Relaxed structures: Cmcm NiB(110) on Pmc21 AlInN2(100) [wurtzite (11-20)]

8 cells of NiB(110) on 3 of AlInN2(100), with [001] along [010]; the film is strained by +2.4% and −2.6% in the plane and +0.2% along its normal. The learned potential PET-MAD placed the film on the substrate, for up to three pairs of terminations. DFT then relaxed up to 6 Å on each side of the interface, with the rest of the substrate held and the rest of the film rigid, and the same atoms of each slab alone.

The interface (36 Al, 64 B, 36 In, 72 N and 64 Ni atoms), relaxed in r2SCAN+rVV10:
272
Lattice="0 5.7621 0 -16.1045 0 0 0 0 43.2" pbc="T T F"
N -11.294 1.071 6.944
N -5.925 1.071 6.944
N -0.557 1.071 6.944
N -13.979 4.695 6.946
N -8.611 4.695 6.946
N -3.243 4.695 6.946
In -13.349 0.914 6.986
In -7.981 0.914 6.986
In -2.613 0.914 6.986
In -16.035 4.851 6.983
In -10.666 4.851 6.983
In -5.298 4.851 6.983
Al -10.748 1.951 8.505
Al -5.379 1.951 8.505
Al -0.011 1.951 8.505
N -14.235 2.113 8.489
N -8.867 2.113 8.489
N -3.499 2.113 8.489
N -11.55 3.653 8.489
N -6.182 3.653 8.489
N -0.814 3.653 8.489
Al -13.431 3.813 8.505
Al -8.063 3.813 8.505
Al -2.695 3.813 8.505
In -13.43 1.01 10.168
In -8.062 1.01 10.168
In -2.693 1.01 10.168
N -11.246 1.095 10.172
N -5.878 1.095 10.172
N -0.51 1.095 10.172
N -13.929 4.669 10.173
N -8.561 4.669 10.173
N -3.193 4.669 10.173
In -10.745 4.753 10.169
In -5.377 4.753 10.169
In -0.009 4.753 10.169
Al -16.093 1.957 11.805
Al -10.725 1.957 11.805
Al -5.357 1.957 11.805
N -14.217 2.109 11.805
N -8.849 2.109 11.805
N -3.481 2.109 11.805
N -11.533 3.653 11.805
N -6.164 3.653 11.805
N -0.796 3.653 11.805
Al -13.409 3.805 11.805
Al -8.041 3.805 11.805
Al -2.673 3.805 11.805
In -13.416 1.014 13.448
In -8.048 1.014 13.448
In -2.68 1.014 13.448
N -11.235 1.093 13.448
N -5.867 1.093 13.448
N -0.499 1.093 13.448
In -16.101 4.748 13.448
N -13.919 4.669 13.448
In -10.732 4.748 13.448
N -8.551 4.669 13.448
In -5.364 4.748 13.448
N -3.183 4.669 13.448
Al -16.093 1.957 15.092
Al -10.725 1.957 15.092
Al -5.357 1.957 15.092
N -14.217 2.109 15.092
N -8.849 2.109 15.092
N -3.481 2.109 15.092
N -11.533 3.653 15.092
N -6.164 3.653 15.092
N -0.796 3.653 15.092
Al -13.409 3.805 15.092
Al -8.041 3.805 15.092
Al -2.673 3.805 15.092
In -13.416 1.014 16.737
In -8.048 1.014 16.737
In -2.68 1.014 16.737
N -11.235 1.093 16.737
N -5.867 1.093 16.737
N -0.499 1.093 16.737
In -16.101 4.748 16.737
N -13.919 4.669 16.737
In -10.732 4.748 16.737
N -8.551 4.669 16.737
In -5.364 4.748 16.737
N -3.183 4.669 16.737
Al -16.093 1.957 18.381
Al -10.725 1.957 18.381
Al -5.357 1.957 18.381
N -14.217 2.109 18.381
N -8.849 2.109 18.381
N -3.481 2.109 18.381
N -11.533 3.653 18.381
N -6.164 3.653 18.381
N -0.796 3.653 18.381
Al -13.409 3.805 18.381
Al -8.041 3.805 18.381
Al -2.673 3.805 18.381
In -13.416 1.014 20.025
In -8.048 1.014 20.025
In -2.68 1.014 20.025
N -11.235 1.093 20.025
N -5.867 1.093 20.025
N -0.499 1.093 20.025
In -16.101 4.748 20.025
N -13.919 4.669 20.025
In -10.732 4.748 20.025
N -8.551 4.669 20.025
In -5.364 4.748 20.025
N -3.183 4.669 20.025
Al -16.078 1.929 21.649
Al -10.721 1.997 21.634
Al -8.026 3.833 21.649
Al -2.669 3.765 21.634
Al -5.347 1.97 21.669
N -14.201 2.086 21.694
N -8.839 2.138 21.671
N -3.465 2.066 21.688
N -0.787 3.624 21.671
N -11.517 3.696 21.688
N -6.148 3.677 21.694
Al -13.399 3.792 21.669
N -0.515 0.988 23.248
N -8.567 4.775 23.247
In -2.688 0.916 23.339
In -8.012 1.08 23.326
N -5.864 1.12 23.314
N -11.263 1.151 23.251
N -13.916 4.643 23.313
N -3.211 4.612 23.25
In -16.064 4.683 23.325
In -10.741 4.846 23.339
In -13.423 0.978 23.378
In -5.371 4.785 23.378
Al -16.076 1.845 24.81
Al -10.783 2.114 24.777
Al -2.731 3.649 24.776
Al -8.023 3.918 24.809
N -3.504 1.988 24.949
N -8.903 2.294 24.866
N -0.85 3.47 24.866
N -11.557 3.775 24.95
Al -5.387 1.99 24.968
N -14.257 2.087 24.959
N -6.204 3.676 24.959
Al -13.44 3.773 24.968
B -8.615 1.668 26.161
B -0.563 4.098 26.159
B -8.742 0.108 26.74
Ni -14.603 1.312 26.739
Ni -2.75 1.408 26.693
Ni -10.803 4.356 26.693
Ni -6.553 4.455 26.738
B -0.697 5.659 26.737
Ni -2.578 4.456 26.949
Ni -6.805 1.204 26.951
Ni -10.629 1.311 26.95
Ni -14.86 4.564 26.952
B -12.648 1.433 27.318
B -0.569 1.458 27.272
B -8.622 4.308 27.272
B -4.596 4.332 27.318
B -4.767 1.416 27.357
B -12.82 4.35 27.358
B -15.747 2.897 27.547
B -7.695 2.869 27.548
B -11.712 2.874 27.636
B -3.658 2.892 27.635
B -3.734 0.044 27.733
B -11.786 5.721 27.732
Ni -13.724 2.885 28.458
Ni -9.64 2.915 28.494
Ni -5.672 2.883 28.457
Ni -1.588 2.852 28.494
Ni -13.64 0.055 28.592
Ni -1.641 0.129 28.6
Ni -9.694 5.636 28.6
Ni -5.588 5.711 28.592
Ni -15.688 1.494 29.261
Ni -11.64 1.462 29.344
Ni -7.638 1.46 29.321
Ni -3.636 1.504 29.325
Ni -15.69 4.306 29.322
Ni -11.688 4.261 29.325
Ni -7.636 4.272 29.261
Ni -3.588 4.303 29.344
B -9.659 1.423 29.986
B -5.661 1.444 30.047
B -13.713 4.322 30.048
B -1.607 4.343 29.986
B -13.709 1.461 30.059
B -1.61 1.481 30.074
B -9.662 4.285 30.075
B -5.657 4.306 30.059
B -12.722 0.006 30.445
B -4.67 0 30.445
B -0.611 0.019 30.4
B -12.755 2.887 30.434
B -8.685 2.861 30.41
B -4.702 2.881 30.434
B -0.632 2.906 30.41
B -8.663 5.748 30.4
Ni -14.787 0.018 31.19
Ni -2.685 0.011 31.198
Ni -14.784 2.874 31.221
Ni -10.748 2.87 31.219
Ni -6.732 2.888 31.221
Ni -2.696 2.893 31.219
Ni -6.734 5.745 31.19
Ni -10.737 5.752 31.198
Ni -12.746 1.448 32.001
Ni -8.72 1.448 32.001
Ni -4.694 1.448 32.001
Ni -0.668 1.448 32.001
Ni -12.746 4.329 32.001
Ni -8.72 4.329 32.001
Ni -4.694 4.329 32.001
Ni -0.668 4.329 32.001
B -14.805 1.434 32.76
B -10.779 1.434 32.76
B -6.753 1.434 32.76
B -2.726 1.434 32.76
B -14.805 4.315 32.76
B -10.779 4.315 32.76
B -6.753 4.315 32.76
B -2.726 4.315 32.76
B -13.829 2.879 33.138
B -9.803 2.879 33.138
B -5.777 2.879 33.138
B -1.75 2.879 33.138
B -13.829 5.76 33.138
B -9.803 5.76 33.138
B -5.777 5.76 33.138
B -1.75 5.76 33.138
Ni -15.866 2.88 33.87
Ni -11.84 2.88 33.87
Ni -7.814 2.88 33.87
Ni -3.788 2.88 33.87
Ni -15.866 5.761 33.87
Ni -11.84 5.761 33.87
Ni -7.814 5.761 33.87
Ni -3.788 5.761 33.87
Ni -13.896 1.439 34.666
Ni -9.87 1.439 34.666
Ni -5.843 1.439 34.666
Ni -1.817 1.439 34.666
Ni -13.896 4.32 34.666
Ni -9.87 4.32 34.666
Ni -5.843 4.32 34.666
Ni -1.817 4.32 34.666
B -15.816 1.439 35.579
B -11.79 1.439 35.579
B -7.764 1.439 35.579
B -3.738 1.439 35.579
B -15.816 4.32 35.579
B -11.79 4.32 35.579
B -7.764 4.32 35.579
B -3.738 4.32 35.579
B -14.838 2.881 35.882
B -10.811 2.881 35.882
B -6.785 2.881 35.882
B -2.759 2.881 35.882
B -14.838 5.761 35.882
B -10.811 5.761 35.882
B -6.785 5.761 35.882
B -2.759 5.761 35.882
Ni -12.852 2.88 36.309
Ni -8.826 2.88 36.309
Ni -4.8 2.88 36.309
Ni -0.774 2.88 36.309
Ni -12.852 5.761 36.309
Ni -8.826 5.761 36.309
Ni -4.8 5.761 36.309
Ni -0.774 5.761 36.309

The strained slab of Cmcm NiB(110) alone (64 B and 64 Ni atoms), relaxed in r2SCAN+rVV10:
128
Lattice="0 5.7621 0 -16.1045 0 0 0 0 23.04" pbc="T T F"
B -8.211 0.002 6.838
B -0.158 0.002 6.838
Ni -14.805 1.308 6.832
Ni -6.753 1.308 6.832
Ni -10.784 1.585 6.834
Ni -2.731 1.585 6.834
B -12.256 2.883 6.826
B -4.204 2.883 6.826
Ni -10.784 4.181 6.834
Ni -2.732 4.181 6.834
Ni -14.805 4.458 6.832
Ni -6.753 4.458 6.832
B -12.771 1.347 7.234
B -4.719 1.347 7.234
B -8.746 1.537 7.23
B -0.694 1.537 7.23
B -8.747 4.229 7.23
B -0.694 4.229 7.23
B -12.771 4.418 7.234
B -4.719 4.418 7.234
B -11.693 0.002 7.614
B -3.641 0.002 7.614
B -15.72 2.883 7.615
B -7.668 2.883 7.615
Ni -9.694 0.002 8.37
Ni -1.641 0.002 8.37
Ni -13.718 2.883 8.378
Ni -5.666 2.883 8.378
Ni -13.637 0.002 8.494
Ni -5.584 0.002 8.494
Ni -9.607 2.883 8.495
Ni -1.555 2.883 8.495
Ni -11.66 1.43 9.28
Ni -3.607 1.43 9.28
Ni -15.686 1.452 9.28
Ni -7.634 1.452 9.28
Ni -15.686 4.314 9.28
Ni -11.659 4.335 9.28
Ni -7.634 4.314 9.28
Ni -3.607 4.335 9.28
B -9.676 1.425 9.977
B -1.624 1.425 9.977
B -13.702 1.458 9.978
B -5.65 1.458 9.978
B -13.702 4.307 9.978
B -9.676 4.34 9.977
B -5.65 4.307 9.978
B -1.624 4.34 9.977
B -8.695 0.002 10.329
B -0.643 0.002 10.329
B -12.72 2.884 10.329
B -4.668 2.884 10.329
B -12.73 0.002 10.37
B -4.678 0.002 10.37
B -8.703 2.883 10.369
B -0.651 2.883 10.369
Ni -14.78 0 11.149
Ni -6.728 0 11.149
Ni -10.754 2.881 11.149
Ni -2.701 2.881 11.149
Ni -10.744 0 11.161
Ni -2.692 0 11.161
Ni -14.772 2.881 11.161
Ni -6.719 2.881 11.161
Ni -12.747 1.448 11.937
Ni -8.721 1.448 11.937
Ni -4.695 1.448 11.937
Ni -0.669 1.448 11.937
Ni -12.747 4.329 11.937
Ni -8.721 4.329 11.937
Ni -4.695 4.329 11.937
Ni -0.669 4.329 11.937
B -14.806 1.434 12.696
B -10.78 1.434 12.696
B -6.753 1.434 12.696
B -2.727 1.434 12.696
B -14.806 4.315 12.696
B -10.78 4.315 12.696
B -6.753 4.315 12.696
B -2.727 4.315 12.696
B -13.83 2.878 13.074
B -9.804 2.878 13.074
B -5.777 2.878 13.074
B -1.751 2.878 13.074
B -13.83 5.76 13.074
B -9.804 5.76 13.074
B -5.777 5.76 13.074
B -1.751 5.76 13.074
Ni -15.867 2.88 13.806
Ni -11.841 2.88 13.806
Ni -7.815 2.88 13.806
Ni -3.789 2.88 13.806
Ni -15.867 5.761 13.806
Ni -11.841 5.761 13.806
Ni -7.815 5.761 13.806
Ni -3.789 5.761 13.806
Ni -13.896 1.439 14.602
Ni -9.87 1.439 14.602
Ni -5.844 1.439 14.602
Ni -1.818 1.439 14.602
Ni -13.896 4.32 14.602
Ni -9.87 4.32 14.602
Ni -5.844 4.32 14.602
Ni -1.818 4.32 14.602
B -15.817 1.439 15.515
B -11.791 1.439 15.515
B -7.765 1.439 15.515
B -3.739 1.439 15.515
B -15.817 4.32 15.515
B -11.791 4.32 15.515
B -7.765 4.32 15.515
B -3.739 4.32 15.515
B -14.838 2.88 15.818
B -10.812 2.88 15.818
B -6.786 2.88 15.818
B -2.76 2.88 15.818
B -14.838 5.761 15.818
B -10.812 5.761 15.818
B -6.786 5.761 15.818
B -2.76 5.761 15.818
Ni -12.853 2.88 16.246
Ni -8.827 2.88 16.246
Ni -4.801 2.88 16.246
Ni -0.775 2.88 16.246
Ni -12.853 5.761 16.246
Ni -8.827 5.761 16.246
Ni -4.801 5.761 16.246
Ni -0.775 5.761 16.246

The interface (36 Al, 64 B, 36 In, 72 N and 64 Ni atoms), relaxed in r2SCAN+rVV10:
272
Lattice="0 5.7621 0 -16.1045 0 0 0 0 43.2" pbc="T T F"
N -14.281 2.096 6.839
N -8.913 2.096 6.839
N -3.545 2.096 6.839
N -11.597 3.668 6.838
N -6.228 3.668 6.838
N -0.86 3.668 6.838
Al -16.03 2.176 7.153
Al -10.662 2.176 7.153
Al -5.294 2.176 7.153
Al -13.345 3.588 7.153
Al -7.977 3.588 7.153
Al -2.609 3.588 7.153
In -13.446 0.976 8.424
In -8.078 0.976 8.424
In -2.71 0.976 8.424
In -10.763 4.79 8.424
In -5.394 4.79 8.424
In -0.026 4.79 8.424
N -11.272 1.093 8.546
N -5.904 1.093 8.546
N -0.536 1.093 8.546
N -13.955 4.671 8.546
N -8.587 4.671 8.546
N -3.219 4.671 8.546
N -14.203 2.084 10.134
N -8.835 2.084 10.134
N -3.467 2.084 10.134
N -11.517 3.679 10.133
N -6.149 3.679 10.133
N -0.781 3.679 10.133
Al -16.089 1.969 10.182
Al -10.721 1.969 10.182
Al -5.353 1.969 10.182
Al -13.404 3.794 10.182
Al -8.036 3.794 10.182
Al -2.668 3.794 10.182
In -13.416 1.014 11.795
In -8.048 1.014 11.795
In -2.68 1.014 11.795
N -11.235 1.093 11.795
N -5.867 1.093 11.795
N -0.499 1.093 11.795
In -16.101 4.748 11.795
N -13.919 4.669 11.795
In -10.732 4.748 11.795
N -8.551 4.669 11.795
In -5.364 4.748 11.795
N -3.183 4.669 11.795
Al -16.093 1.957 13.439
Al -10.725 1.957 13.439
Al -5.357 1.957 13.439
N -14.217 2.109 13.439
N -8.849 2.109 13.439
N -3.481 2.109 13.439
N -11.533 3.653 13.439
N -6.164 3.653 13.439
N -0.796 3.653 13.439
Al -13.409 3.805 13.439
Al -8.041 3.805 13.439
Al -2.673 3.805 13.439
In -13.416 1.014 15.083
In -8.048 1.014 15.083
In -2.68 1.014 15.083
N -11.235 1.093 15.083
N -5.867 1.093 15.083
N -0.499 1.093 15.083
In -16.101 4.748 15.083
N -13.919 4.669 15.083
In -10.732 4.748 15.083
N -8.551 4.669 15.083
In -5.364 4.748 15.083
N -3.183 4.669 15.083
Al -16.093 1.957 16.727
Al -10.725 1.957 16.727
Al -5.357 1.957 16.727
N -14.217 2.109 16.727
N -8.849 2.109 16.727
N -3.481 2.109 16.727
N -11.533 3.653 16.727
N -6.164 3.653 16.727
N -0.796 3.653 16.727
Al -13.409 3.805 16.727
Al -8.041 3.805 16.727
Al -2.673 3.805 16.727
In -13.416 1.014 18.371
In -8.048 1.014 18.371
In -2.68 1.014 18.371
N -11.235 1.093 18.371
N -5.867 1.093 18.371
N -0.499 1.093 18.371
In -16.101 4.748 18.371
N -13.919 4.669 18.371
In -10.732 4.748 18.371
N -8.551 4.669 18.371
In -5.364 4.748 18.371
N -3.183 4.669 18.371
Al -16.093 1.957 20.015
Al -10.725 1.957 20.015
Al -5.357 1.957 20.015
N -14.217 2.109 20.015
N -8.849 2.109 20.015
N -3.481 2.109 20.015
N -11.533 3.653 20.015
N -6.164 3.653 20.015
N -0.796 3.653 20.015
Al -13.409 3.805 20.015
Al -8.041 3.805 20.015
Al -2.673 3.805 20.015
In -8.053 0.99 21.65
In -2.671 1.01 21.644
N -5.885 1.071 21.609
N -13.937 4.69 21.61
In -10.723 4.75 21.645
In -13.433 1.023 21.676
N -11.242 1.085 21.66
N -0.502 1.114 21.669
N -8.554 4.646 21.669
In -5.381 4.738 21.677
N -3.19 4.676 21.66
In -0.001 4.771 21.651
Al -5.408 1.938 23.237
N -3.536 2.158 23.238
N -11.588 3.601 23.238
Al -13.46 3.822 23.237
Al -10.675 1.96 23.284
N -14.259 2.127 23.325
N -8.811 2.06 23.315
N -6.207 3.633 23.325
N -0.759 3.699 23.315
Al -2.623 3.8 23.284
Al -0.045 1.979 23.363
Al -8.097 3.78 23.364
N -5.855 0.947 24.767
In -2.939 0.983 24.849
N -13.907 4.812 24.767
In -10.992 4.776 24.85
In -13.321 1.143 24.938
N -11.122 1.142 24.932
N -0.746 1.129 24.903
N -8.799 4.629 24.904
In -5.268 4.616 24.938
N -3.07 4.616 24.932
In -8.047 0.89 24.956
In -16.099 4.868 24.956
Ni -10.013 1.448 26.653
Ni -5.741 1.463 26.719
Ni -13.794 4.29 26.719
Ni -1.961 4.306 26.652
Ni -1.608 1.52 26.804
Ni -9.66 4.233 26.803
B -7.898 1.421 27.32
B -3.695 1.449 27.321
Ni -13.84 1.484 27.257
B -15.951 4.332 27.32
B -11.746 4.304 27.321
Ni -5.788 4.269 27.256
B -15.831 1.432 27.46
B -11.852 1.442 27.538
B -7.779 4.321 27.459
B -3.8 4.311 27.538
B -6.931 2.799 27.647
B -14.983 2.954 27.645
B -6.856 0.046 27.731
B -14.908 5.707 27.732
B -2.737 0.019 27.77
B -10.809 2.874 27.772
B -2.756 2.88 27.772
B -10.789 5.734 27.77
Ni -8.83 0.017 28.579
Ni -4.702 0.088 28.609
Ni -8.833 2.822 28.59
Ni -4.695 2.756 28.626
Ni -0.78 2.932 28.59
Ni -12.747 2.998 28.626
Ni -12.755 5.665 28.61
Ni -0.778 5.737 28.58
Ni -6.772 1.427 29.372
Ni -2.702 1.432 29.411
Ni -14.825 4.326 29.372
Ni -10.754 4.321 29.411
Ni -14.829 1.44 29.487
Ni -10.8 1.429 29.453
Ni -6.776 4.312 29.486
Ni -2.748 4.323 29.453
B -12.842 1.438 30.146
B -4.79 4.315 30.146
B -8.807 1.429 30.163
B -4.784 1.429 30.192
B -0.767 1.441 30.152
B -12.836 4.324 30.192
B -8.819 4.312 30.152
B -0.754 4.324 30.163
B -15.902 2.884 30.531
B -7.85 2.87 30.531
B -15.905 5.759 30.53
B -7.852 5.757 30.53
B -11.874 2.881 30.552
B -3.822 2.873 30.552
B -11.879 5.761 30.553
B -3.827 5.755 30.553
Ni -1.848 0 31.331
Ni -13.923 2.884 31.33
Ni -9.899 2.876 31.33
Ni -5.871 2.865 31.33
Ni -1.847 2.873 31.33
Ni -9.901 5.749 31.331
Ni -13.925 5.753 31.335
Ni -5.873 5.758 31.334
Ni -15.917 1.441 32.121
Ni -11.891 1.441 32.121
Ni -7.865 1.441 32.121
Ni -3.839 1.441 32.121
Ni -15.917 4.323 32.121
Ni -11.891 4.323 32.121
Ni -7.865 4.323 32.121
Ni -3.839 4.323 32.121
B -13.95 1.427 32.879
B -9.923 1.427 32.879
B -5.897 1.427 32.879
B -1.871 1.427 32.879
B -13.95 4.308 32.879
B -9.923 4.308 32.879
B -5.897 4.308 32.879
B -1.871 4.308 32.879
B -12.974 2.872 33.257
B -8.947 2.872 33.257
B -4.921 2.872 33.257
B -0.895 2.872 33.257
B -12.974 5.753 33.257
B -8.947 5.753 33.257
B -4.921 5.753 33.257
B -0.895 5.753 33.257
Ni -15.011 2.873 33.989
Ni -10.985 2.873 33.989
Ni -6.959 2.873 33.989
Ni -2.933 2.873 33.989
Ni -15.011 5.754 33.989
Ni -10.985 5.754 33.989
Ni -6.959 5.754 33.989
Ni -2.933 5.754 33.989
Ni -13.04 1.432 34.785
Ni -9.014 1.432 34.785
Ni -4.988 1.432 34.785
Ni -0.962 1.432 34.785
Ni -13.04 4.313 34.785
Ni -9.014 4.313 34.785
Ni -4.988 4.313 34.785
Ni -0.962 4.313 34.785
B -14.961 1.433 35.698
B -10.935 1.433 35.698
B -6.909 1.433 35.698
B -2.883 1.433 35.698
B -14.961 4.314 35.698
B -10.935 4.314 35.698
B -6.909 4.314 35.698
B -2.883 4.314 35.698
B -13.982 2.874 36.002
B -9.956 2.874 36.002
B -5.93 2.874 36.002
B -1.904 2.874 36.002
B -13.982 5.755 36.002
B -9.956 5.755 36.002
B -5.93 5.755 36.002
B -1.904 5.755 36.002
Ni -16.023 2.873 36.429
Ni -11.997 2.873 36.429
Ni -7.971 2.873 36.429
Ni -3.945 2.873 36.429
Ni -16.023 5.754 36.429
Ni -11.997 5.754 36.429
Ni -7.971 5.754 36.429
Ni -3.945 5.754 36.429
